Relaxed structures: Pm-3m NiAl(110) on P-3m1 Sb2Te(0001)

14 cells of NiAl(110) on 10 of Sb2Te(0001), with [2-2-1] along [11-20]; the film is strained by +0.9% and −1.1% in the plane and +0.6% along its normal. The learned potential PET-MAD placed the film on the substrate, for up to three pairs of terminations. DFT then relaxed up to 6 Å on each side of the interface, with the rest of the substrate held and the rest of the film rigid, and the same atoms of each slab alone.

The interface (84 Al, 84 Ni, 60 Sb and 30 Te atoms), relaxed in r2SCAN+rVV10:
258
Lattice="-8.6315 0 0 -2.1579 -18.6877 0 0 0 40.96" pbc="T T F"
Te -6.473 -16.195 6.67
Te -2.158 -16.195 6.67
Te -8.631 -12.457 6.67
Te -4.315 -12.457 6.67
Te -6.473 -8.72 6.67
Te -2.158 -8.72 6.67
Te -8.631 -4.982 6.67
Te -4.315 -4.982 6.67
Te -6.473 -1.245 6.67
Te -2.158 -1.245 6.67
Sb -8.627 -17.437 8.348
Sb -4.311 -17.437 8.348
Sb -6.469 -13.7 8.348
Sb -2.153 -13.7 8.348
Sb -8.627 -9.962 8.348
Sb -4.311 -9.962 8.348
Sb -6.469 -6.225 8.348
Sb -2.153 -6.225 8.348
Sb -8.627 -2.487 8.348
Sb -4.311 -2.487 8.348
Te -8.631 -14.948 10.311
Te -4.315 -14.948 10.311
Te -6.473 -11.211 10.311
Te -2.157 -11.211 10.311
Te -8.631 -7.473 10.311
Te -4.315 -7.473 10.311
Te -6.473 -3.736 10.311
Te -2.157 -3.736 10.311
Te -4.315 0.002 10.311
Te 0.001 0.002 10.311
Sb -6.474 -16.196 12.231
Sb -2.158 -16.196 12.231
Sb -8.632 -12.458 12.231
Sb -4.316 -12.458 12.231
Sb -6.474 -8.721 12.231
Sb -2.158 -8.721 12.231
Sb -8.632 -4.983 12.231
Sb -4.316 -4.983 12.231
Sb -6.474 -1.246 12.231
Sb -2.158 -1.246 12.231
Te -8.631 -17.442 13.921
Te -4.316 -17.442 13.921
Te -6.474 -13.704 13.921
Te -2.158 -13.704 13.921
Te -8.631 -9.967 13.921
Te -4.316 -9.967 13.921
Te -6.474 -6.229 13.921
Te -2.158 -6.229 13.921
Te -8.632 -2.492 13.921
Te -4.316 -2.492 13.921
Sb -8.632 -14.95 16.472
Sb -4.316 -14.95 16.472
Sb -6.474 -11.213 16.472
Sb -2.158 -11.213 16.472
Sb -8.632 -7.475 16.472
Sb -4.316 -7.475 16.472
Sb -6.474 -3.737 16.472
Sb -2.158 -3.737 16.472
Sb -4.316 0 16.472
Sb 0 0 16.472
Sb -6.457 -16.206 17.988
Sb -2.104 -16.193 18.033
Sb -4.31 -12.483 18.018
Sb -8.616 -12.426 18
Sb -2.175 -8.728 17.999
Sb -8.645 -4.978 18.003
Sb -2.141 -1.284 18.03
Sb -6.477 -1.236 17.999
Sb -6.497 -8.711 18.05
Sb -4.325 -4.992 18.071
Sb -4.058 -17.494 20.137
Sb -6.538 -13.732 20.111
Sb -2.171 -13.717 20.094
Sb -8.369 -17.473 20.196
Sb -4.621 -10.051 20.248
Sb -2.242 -6.259 20.223
Sb -8.484 -2.477 20.223
Sb -9.018 -10.082 20.289
Sb -6.608 -6.24 20.289
Sb -4.189 -2.428 20.273
Sb -4.307 -14.999 21.489
Sb -4.46 -7.545 21.702
Sb -2.043 -3.752 21.697
Sb -10.486 -18.657 21.765
Sb -8.637 -14.99 21.761
Sb -6.844 -11.332 21.755
Sb -6.005 -18.634 21.949
Sb -2.673 -11.433 21.957
Sb -8.808 -7.577 21.957
Sb -6.283 -3.714 21.967
Ni -4.657 -7.61 24.148
Ni -1.863 -3.62 24.15
Ni -9.781 -18.333 24.178
Al -3.471 -17.596 24.189
Ni -5.864 -17.021 24.205
Al -8.226 -16.349 24.207
Ni -1.951 -15.611 24.231
Al -4.352 -14.959 24.17
Ni -6.756 -14.331 24.243
Al -9.114 -13.565 24.194
Ni -2.852 -12.887 24.193
Al -5.225 -12.318 24.18
Ni -7.55 -11.591 24.161
Al -9.888 -10.9 24.233
Ni -3.712 -10.319 24.234
Al -6.108 -9.587 24.182
Ni -8.494 -8.885 24.212
Al -2.306 -8.321 24.19
Al -7.021 -6.914 24.201
Ni -0.848 -6.336 24.201
Al -3.265 -5.61 24.174
Ni -5.652 -4.898 24.215
Al -8.123 -4.322 24.183
Al -4.209 -2.912 24.203
Ni -6.654 -2.338 24.209
Al -0.43 -1.637 24.18
Ni -2.804 -0.901 24.209
Al -5.284 -0.32 24.23
Al -5.362 -18.291 26.214
Ni -7.741 -17.656 26.241
Al -10.14 -16.96 26.191
Ni -3.901 -16.265 26.216
Al -6.29 -15.638 26.189
Ni -8.668 -14.956 26.188
Al -2.409 -14.275 26.177
Ni -4.801 -13.645 26.215
Al -7.192 -12.953 26.184
Ni -9.587 -12.258 26.244
Al -3.329 -11.623 26.216
Ni -5.716 -10.966 26.181
Al -8.072 -10.273 26.202
Ni -1.852 -9.625 26.228
Al -4.25 -8.953 26.199
Ni -6.633 -8.262 26.206
Al -9.024 -7.616 26.222
Ni -2.788 -6.965 26.166
Al -5.164 -6.275 26.201
Ni -7.571 -5.611 26.196
Al -1.352 -4.956 26.193
Ni -3.724 -4.264 26.184
Al -6.126 -3.609 26.222
Ni -8.52 -2.968 26.179
Al -2.277 -2.273 26.199
Ni -4.673 -1.595 26.214
Al -7.091 -0.956 26.207
Ni -0.818 -0.264 26.184
Ni -9.656 -18.29 28.234
Al -3.412 -17.623 28.228
Ni -5.8 -16.951 28.235
Al -8.202 -16.288 28.233
Ni -1.948 -15.615 28.222
Al -4.344 -14.954 28.245
Ni -6.74 -14.293 28.221
Al -9.12 -13.624 28.233
Ni -2.885 -12.96 28.235
Al -5.278 -12.29 28.229
Ni -7.665 -11.625 28.235
Ni -3.82 -10.294 28.237
Al -6.196 -9.621 28.226
Ni -8.596 -8.953 28.248
Al -2.352 -8.28 28.231
Ni -4.744 -7.619 28.241
Al -7.12 -6.946 28.232
Ni -0.882 -6.283 28.244
Al -3.267 -5.615 28.218
Ni -5.656 -4.942 28.247
Al -8.048 -4.279 28.229
Ni -1.796 -3.612 28.235
Al -4.182 -2.944 28.229
Ni -6.568 -2.274 28.249
Al -0.336 -1.609 28.222
Ni -2.713 -0.932 28.238
Al -5.111 -0.276 28.25
Al -1.42 -10.949 28.252
Al -5.348 -18.294 30.258
Ni -7.737 -17.627 30.267
Al -10.126 -16.959 30.258
Ni -3.884 -16.292 30.267
Al -6.273 -15.624 30.258
Ni -8.662 -14.957 30.267
Al -2.42 -14.289 30.258
Ni -4.809 -13.623 30.267
Al -7.198 -12.954 30.258
Ni -9.587 -12.288 30.267
Al -3.344 -11.62 30.258
Ni -5.733 -10.953 30.267
Al -8.123 -10.285 30.258
Ni -1.88 -9.618 30.267
Al -4.269 -8.95 30.258
Ni -6.658 -8.283 30.267
Al -9.047 -7.615 30.258
Ni -2.805 -6.948 30.267
Al -5.194 -6.28 30.258
Ni -7.583 -5.614 30.267
Al -1.341 -4.945 30.258
Ni -3.73 -4.279 30.267
Al -6.119 -3.611 30.258
Ni -8.508 -2.944 30.267
Al -2.265 -2.276 30.258
Ni -4.654 -1.609 30.267
Al -7.044 -0.941 30.258
Ni -0.801 -0.274 30.267
Ni -9.663 -18.294 32.244
Ni -5.81 -16.959 32.244
Ni -1.956 -15.624 32.244
Ni -6.734 -14.289 32.244
Ni -2.881 -12.955 32.244
Ni -7.659 -11.62 32.244
Ni -3.806 -10.285 32.244
Ni -8.584 -8.95 32.244
Ni -4.731 -7.615 32.244
Ni -0.877 -6.28 32.244
Ni -5.655 -4.946 32.244
Ni -1.802 -3.611 32.244
Ni -6.58 -2.276 32.244
Ni -2.727 -0.941 32.244
Al -3.421 -17.626 32.297
Al -8.199 -16.291 32.297
Al -4.346 -14.956 32.297
Al -9.124 -13.621 32.297
Al -5.271 -12.286 32.297
Al -1.417 -10.951 32.297
Al -6.195 -9.617 32.297
Al -2.342 -8.282 32.297
Al -7.12 -6.947 32.297
Al -3.267 -5.612 32.297
Al -8.045 -4.277 32.297
Al -4.192 -2.942 32.297
Al -0.338 -1.608 32.297
Al -5.117 -0.273 32.297
Ni -7.735 -17.625 34.23
Ni -3.882 -16.29 34.23
Ni -8.66 -14.956 34.23
Ni -4.807 -13.621 34.23
Ni -9.585 -12.286 34.23
Ni -5.732 -10.951 34.23
Ni -1.878 -9.616 34.23
Ni -6.656 -8.281 34.23
Ni -2.803 -6.947 34.23
Ni -7.581 -5.612 34.23
Ni -3.728 -4.277 34.23
Ni -8.506 -2.942 34.23
Ni -4.653 -1.607 34.23
Ni -0.799 -0.272 34.23
Al -5.347 -18.292 34.364
Al -10.126 -16.957 34.364
Al -6.272 -15.623 34.364
Al -2.419 -14.288 34.364
Al -7.197 -12.953 34.364
Al -3.344 -11.618 34.364
Al -8.122 -10.283 34.364
Al -4.268 -8.948 34.364
Al -9.046 -7.614 34.364
Al -5.193 -6.279 34.364
Al -1.34 -4.944 34.364
Al -6.118 -3.609 34.364
Al -2.265 -2.274 34.364
Al -7.043 -0.94 34.364

The strained slab of Pm-3m NiAl(110) alone (84 Al and 84 Ni atoms), relaxed in r2SCAN+rVV10:
168
Lattice="-8.6315 0 0 -2.1579 -18.6877 0 0 0 24" pbc="T T F"
Al -3.424 -17.62 6.829
Al -8.202 -16.285 6.829
Al -4.348 -14.95 6.829
Al -9.126 -13.616 6.829
Al -5.273 -12.281 6.829
Al -1.42 -10.946 6.829
Al -6.198 -9.611 6.829
Al -2.345 -8.276 6.829
Al -7.123 -6.941 6.829
Al -3.269 -5.607 6.829
Al -8.048 -4.272 6.829
Al -4.194 -2.937 6.829
Al -0.341 -1.602 6.829
Al -5.119 -0.267 6.829
Ni -9.666 -18.288 7.027
Ni -5.813 -16.953 7.027
Ni -1.959 -15.618 7.027
Ni -6.737 -14.283 7.027
Ni -2.884 -12.948 7.027
Ni -7.662 -11.614 7.027
Ni -3.809 -10.279 7.027
Ni -8.587 -8.944 7.027
Ni -4.734 -7.609 7.027
Ni -0.88 -6.274 7.027
Ni -5.659 -4.939 7.027
Ni -1.805 -3.604 7.027
Ni -6.583 -2.27 7.027
Ni -2.73 -0.935 7.027
Al -5.35 -18.288 8.948
Al -10.128 -16.953 8.948
Al -6.275 -15.618 8.948
Al -2.422 -14.283 8.948
Al -7.2 -12.948 8.948
Al -3.346 -11.613 8.948
Al -8.124 -10.279 8.948
Al -4.271 -8.944 8.948
Al -9.049 -7.609 8.948
Al -5.196 -6.274 8.948
Al -1.343 -4.939 8.948
Al -6.121 -3.604 8.948
Al -2.268 -2.27 8.948
Al -7.046 -0.935 8.948
Ni -7.739 -17.62 8.951
Ni -3.886 -16.285 8.951
Ni -8.664 -14.951 8.951
Ni -4.811 -13.616 8.951
Ni -9.589 -12.281 8.951
Ni -5.736 -10.946 8.951
Ni -1.882 -9.611 8.951
Ni -6.66 -8.276 8.951
Ni -2.807 -6.942 8.951
Ni -7.585 -5.607 8.951
Ni -3.732 -4.272 8.951
Ni -8.51 -2.937 8.951
Ni -4.657 -1.602 8.951
Ni -0.803 -0.267 8.951
Ni -9.666 -18.288 10.975
Al -3.423 -17.62 10.982
Ni -5.812 -16.953 10.975
Al -8.201 -16.285 10.982
Ni -1.959 -15.618 10.975
Al -4.348 -14.95 10.982
Ni -6.737 -14.283 10.975
Al -9.126 -13.616 10.982
Ni -2.884 -12.948 10.975
Al -5.273 -12.281 10.982
Ni -7.662 -11.613 10.975
Al -1.419 -10.946 10.982
Ni -3.809 -10.278 10.975
Al -6.198 -9.611 10.982
Ni -8.587 -8.944 10.975
Al -2.344 -8.276 10.982
Ni -4.733 -7.609 10.975
Al -7.122 -6.941 10.982
Ni -0.88 -6.274 10.975
Al -3.269 -5.607 10.982
Ni -5.658 -4.939 10.975
Al -8.047 -4.272 10.982
Ni -1.805 -3.604 10.975
Al -4.194 -2.937 10.982
Ni -6.583 -2.269 10.975
Al -0.341 -1.602 10.982
Ni -2.73 -0.935 10.975
Al -5.119 -0.267 10.982
Al -5.35 -18.287 13.007
Ni -7.739 -17.62 13.017
Al -10.128 -16.952 13.007
Ni -3.886 -16.286 13.017
Al -6.275 -15.617 13.007
Ni -8.664 -14.951 13.017
Al -2.421 -14.283 13.007
Ni -4.81 -13.616 13.017
Al -7.2 -12.948 13.007
Ni -9.588 -12.281 13.017
Al -3.346 -11.613 13.007
Ni -5.735 -10.946 13.017
Al -8.124 -10.278 13.007
Ni -1.882 -9.611 13.017
Al -4.271 -8.943 13.007
Ni -6.66 -8.277 13.017
Al -9.049 -7.609 13.007
Ni -2.807 -6.942 13.017
Al -5.196 -6.274 13.007
Ni -7.585 -5.607 13.017
Al -1.343 -4.939 13.007
Ni -3.732 -4.272 13.017
Al -6.121 -3.604 13.007
Ni -8.51 -2.937 13.017
Al -2.267 -2.269 13.007
Ni -4.656 -1.603 13.017
Al -7.045 -0.934 13.007
Ni -0.803 -0.268 13.017
Ni -9.665 -18.287 14.993
Al -3.423 -17.619 15.046
Ni -5.811 -16.953 14.993
Al -8.201 -16.284 15.046
Ni -1.958 -15.618 14.993
Al -4.348 -14.95 15.046
Ni -6.736 -14.283 14.993
Al -9.126 -13.615 15.046
Ni -2.883 -12.948 14.993
Al -5.272 -12.28 15.046
Ni -7.661 -11.613 14.993
Al -1.419 -10.945 15.046
Ni -3.808 -10.278 14.993
Al -6.197 -9.61 15.046
Ni -8.586 -8.944 14.993
Al -2.344 -8.275 15.046
Ni -4.732 -7.609 14.993
Al -7.122 -6.941 15.046
Ni -0.879 -6.274 14.993
Al -3.269 -5.606 15.046
Ni -5.657 -4.939 14.993
Al -8.047 -4.271 15.046
Ni -1.804 -3.604 14.993
Al -4.194 -2.936 15.046
Ni -6.582 -2.269 14.993
Al -0.34 -1.601 15.046
Ni -2.729 -0.935 14.993
Al -5.118 -0.266 15.046
Ni -7.737 -17.619 16.98
Ni -3.884 -16.284 16.98
Ni -8.662 -14.949 16.98
Ni -4.809 -13.614 16.98
Ni -9.587 -12.279 16.98
Ni -5.733 -10.944 16.98
Ni -1.88 -9.61 16.98
Ni -6.658 -8.275 16.98
Ni -2.805 -6.94 16.98
Ni -7.583 -5.605 16.98
Ni -3.73 -4.27 16.98
Ni -8.508 -2.936 16.98
Ni -4.655 -1.601 16.98
Ni -0.801 -0.266 16.98
Al -5.349 -18.286 17.113
Al -10.127 -16.951 17.113
Al -6.274 -15.616 17.113
Al -2.421 -14.281 17.113
Al -7.199 -12.947 17.113
Al -3.345 -11.612 17.113
Al -8.124 -10.277 17.113
Al -4.27 -8.942 17.113
Al -9.048 -7.607 17.113
Al -5.195 -6.272 17.113
Al -1.342 -4.938 17.113
Al -6.12 -3.603 17.113
Al -2.267 -2.268 17.113
Al -7.045 -0.933 17.113

The interface (84 Al, 84 Ni, 60 Sb and 30 Te atoms), relaxed in r2SCAN+rVV10:
258
Lattice="-8.6315 0 0 -2.1579 -18.6877 0 0 0 40.96" pbc="T T F"
Sb -10.785 -18.685 6.56
Sb -6.469 -18.685 6.56
Sb -8.627 -14.947 6.56
Sb -4.311 -14.947 6.56
Sb -6.469 -11.21 6.56
Sb -2.154 -11.21 6.56
Sb -8.627 -7.472 6.56
Sb -4.311 -7.472 6.56
Sb -6.469 -3.735 6.56
Sb -2.154 -3.735 6.56
Sb -6.468 -16.188 8.076
Sb -2.152 -16.188 8.076
Sb -8.626 -12.451 8.076
Sb -4.31 -12.451 8.076
Sb -6.468 -8.713 8.076
Sb -2.152 -8.713 8.076
Sb -8.626 -4.976 8.076
Sb -4.31 -4.976 8.076
Sb -6.468 -1.238 8.076
Sb -2.152 -1.238 8.076
Sb -8.635 -17.445 10.377
Sb -4.319 -17.445 10.377
Sb -6.477 -13.707 10.377
Sb -2.162 -13.707 10.377
Sb -8.635 -9.97 10.377
Sb -4.319 -9.97 10.377
Sb -6.477 -6.232 10.377
Sb -2.162 -6.232 10.377
Sb -8.635 -2.494 10.377
Sb -4.319 -2.494 10.377
Sb -8.632 -14.95 11.891
Sb -4.316 -14.95 11.891
Sb -6.474 -11.213 11.891
Sb -2.158 -11.213 11.891
Sb -8.632 -7.475 11.891
Sb -4.316 -7.475 11.891
Sb -6.474 -3.737 11.891
Sb -2.158 -3.737 11.891
Sb -4.316 0 11.891
Sb 0 0 11.891
Te -6.474 -16.196 14.442
Te -2.158 -16.196 14.442
Te -8.632 -12.458 14.442
Te -4.316 -12.458 14.442
Te -6.474 -8.721 14.442
Te -2.158 -8.721 14.442
Te -8.632 -4.983 14.442
Te -4.316 -4.983 14.442
Te -6.474 -1.246 14.442
Te -2.158 -1.246 14.442
Sb -8.631 -17.442 16.133
Sb -4.316 -17.442 16.133
Sb -6.474 -13.704 16.133
Sb -2.158 -13.704 16.133
Sb -8.631 -9.967 16.133
Sb -4.316 -9.967 16.133
Sb -6.474 -6.229 16.133
Sb -2.158 -6.229 16.133
Sb -8.632 -2.492 16.133
Sb -4.316 -2.492 16.133
Te -8.502 -14.987 17.938
Te -4.297 -14.955 18.049
Te -2.14 -11.168 17.957
Te -6.414 -18.679 18.084
Te -6.548 -11.16 18.146
Te -8.663 -7.455 18.105
Te -2.133 -3.82 18.149
Te -6.441 -3.698 18.11
Te -8.562 -0.022 18.066
Te -4.382 -7.477 18.26
Sb -1.944 -15.764 19.792
Sb -2.01 -1.173 19.936
Sb -4.29 -12.453 20.049
Sb -6.617 -8.868 20.045
Sb -2.222 -8.715 20.021
Sb -8.553 -4.952 20.038
Sb -6.281 -1.286 20.038
Sb -6.424 -16.102 20.227
Sb -4.247 -4.892 20.169
Sb -10.033 -12.935 20.376
Te -4.135 -17.461 21.512
Te -2.092 -6.238 21.725
Te -4.431 -10.033 21.756
Te -8.424 -2.422 21.809
Te -8.483 -17.442 21.9
Te -7.198 -13.747 21.981
Te -6.34 -6.206 22.128
Te -3.878 -2.426 22.108
Te -8.913 -10.061 22.159
Te -3.375 -14.111 22.426
Al -4.563 -17.582 24.229
Ni -4.822 -10.191 24.25
Ni -1.988 -6.189 24.223
Al -9.334 -16.206 24.319
Al -5.478 -14.908 24.31
Ni -7.841 -14.223 24.349
Al -10.14 -13.51 24.347
Al -6.292 -12.194 24.272
Al -2.466 -10.892 24.317
Al -7.184 -9.51 24.286
Ni -9.638 -8.879 24.341
Al -3.401 -8.191 24.298
Al -8.243 -6.891 24.302
Al -4.349 -5.507 24.318
Al -0.55 -4.206 24.293
Al -5.412 -2.9 24.314
Ni -7.757 -2.21 24.289
Al -1.466 -1.506 24.308
Al -6.254 -0.245 24.31
Ni -2.155 -18.22 24.434
Ni -6.95 -16.938 24.359
Ni -8.704 -11.523 24.363
Ni -5.792 -7.505 24.361
Ni -6.785 -4.904 24.354
Ni -2.934 -3.502 24.353
Ni -3.855 -0.921 24.368
Ni -3.066 -15.582 24.461
Ni -3.934 -12.855 24.49
Al -6.443 -18.225 26.32
Ni -8.819 -17.564 26.32
Ni -4.953 -16.232 26.309
Al -7.35 -15.556 26.326
Ni -9.718 -14.859 26.343
Ni -5.871 -13.542 26.298
Al -8.244 -12.864 26.338
Ni -2.018 -12.196 26.343
Ni -6.811 -10.855 26.302
Al -9.185 -10.193 26.345
Ni -2.944 -9.53 26.291
Al -5.324 -8.869 26.316
Ni -7.721 -8.204 26.297
Al -1.495 -7.527 26.309
Ni -3.877 -6.858 26.303
Ni -8.662 -5.539 26.297
Al -2.421 -4.869 26.311
Ni -4.827 -4.191 26.313
Al -7.23 -3.534 26.325
Ni -0.973 -2.857 26.301
Ni -5.737 -1.547 26.338
Al -8.133 -0.878 26.339
Ni -1.907 -0.184 26.332
Al -2.568 -16.887 26.377
Al -3.486 -14.21 26.406
Al -4.422 -11.509 26.36
Al -6.273 -6.198 26.353
Al -3.358 -2.203 26.352
Ni -6.872 -16.878 28.348
Al -6.355 -12.203 28.349
Al -3.417 -8.198 28.344
Al -8.193 -6.864 28.347
Al -9.109 -4.195 28.347
Ni -10.719 -18.213 28.369
Al -4.489 -17.539 28.366
Al -9.26 -16.21 28.361
Ni -3.02 -15.545 28.398
Al -5.422 -14.877 28.353
Ni -7.806 -14.208 28.363
Al -1.569 -13.538 28.371
Ni -3.979 -12.87 28.396
Ni -8.764 -11.544 28.368
Al -2.504 -10.861 28.358
Ni -4.901 -10.197 28.371
Al -7.279 -9.537 28.352
Ni -1.03 -8.861 28.374
Ni -5.817 -7.542 28.369
Ni -1.944 -6.196 28.352
Al -4.332 -5.532 28.351
Ni -6.707 -4.855 28.377
Ni -2.855 -3.527 28.365
Al -5.252 -2.862 28.364
Ni -7.634 -2.191 28.363
Al -1.399 -1.527 28.356
Ni -3.779 -0.85 28.367
Al -6.18 -0.191 28.362
Al -6.419 -18.21 30.386
Ni -8.808 -17.544 30.395
Al -2.566 -16.876 30.386
Ni -4.955 -16.209 30.395
Al -7.344 -15.541 30.386
Ni -9.733 -14.874 30.395
Al -3.49 -14.206 30.386
Ni -5.879 -13.539 30.395
Al -8.269 -12.871 30.386
Ni -2.026 -12.204 30.395
Al -4.415 -11.536 30.386
Ni -6.804 -10.87 30.395
Al -9.193 -10.201 30.386
Ni -2.951 -9.535 30.395
Al -5.34 -8.867 30.386
Ni -7.729 -8.2 30.395
Al -1.487 -7.532 30.386
Ni -3.876 -6.865 30.395
Al -6.265 -6.197 30.386
Ni -8.654 -5.53 30.395
Al -2.412 -4.862 30.386
Ni -4.801 -4.195 30.395
Al -7.19 -3.527 30.386
Ni -0.947 -2.861 30.395
Al -3.336 -2.192 30.386
Ni -5.725 -1.526 30.395
Al -8.114 -0.858 30.386
Ni -1.872 -0.191 30.395
Ni -2.102 -18.211 32.372
Al -4.492 -17.542 32.425
Ni -6.88 -16.876 32.372
Al -9.27 -16.207 32.425
Ni -3.027 -15.541 32.372
Al -5.417 -14.873 32.425
Ni -7.805 -14.206 32.372
Al -1.563 -13.538 32.425
Ni -3.952 -12.871 32.372
Al -6.341 -12.203 32.425
Ni -8.73 -11.537 32.372
Al -2.488 -10.868 32.425
Ni -4.877 -10.202 32.372
Al -7.266 -9.533 32.425
Ni -1.023 -8.867 32.372
Al -3.413 -8.198 32.425
Ni -5.801 -7.532 32.372
Al -8.191 -6.864 32.425
Ni -1.948 -6.197 32.372
Al -4.338 -5.529 32.425
Ni -6.726 -4.862 32.372
Al -0.484 -4.194 32.425
Ni -2.873 -3.527 32.372
Al -5.262 -2.859 32.425
Ni -7.651 -2.193 32.372
Al -1.409 -1.524 32.425
Ni -3.798 -0.858 32.372
Al -6.187 -0.19 32.425
Ni -8.806 -17.542 34.358
Ni -4.953 -16.207 34.358
Ni -9.731 -14.872 34.358
Ni -5.878 -13.537 34.358
Ni -2.024 -12.203 34.358
Ni -6.802 -10.868 34.358
Ni -2.949 -9.533 34.358
Ni -7.727 -8.198 34.358
Ni -3.874 -6.863 34.358
Ni -8.652 -5.528 34.358
Ni -4.799 -4.194 34.358
Ni -0.945 -2.859 34.358
Ni -5.724 -1.524 34.358
Ni -1.87 -0.189 34.358
Al -6.418 -18.209 34.492
Al -2.565 -16.874 34.492
Al -7.343 -15.539 34.492
Al -3.49 -14.205 34.492
Al -8.268 -12.87 34.492
Al -4.415 -11.535 34.492
Al -9.193 -10.2 34.492
Al -5.339 -8.865 34.492
Al -1.486 -7.53 34.492
Al -6.264 -6.196 34.492
Al -2.411 -4.861 34.492
Al -7.189 -3.526 34.492
Al -3.336 -2.191 34.492
Al -8.114 -0.856 34.492
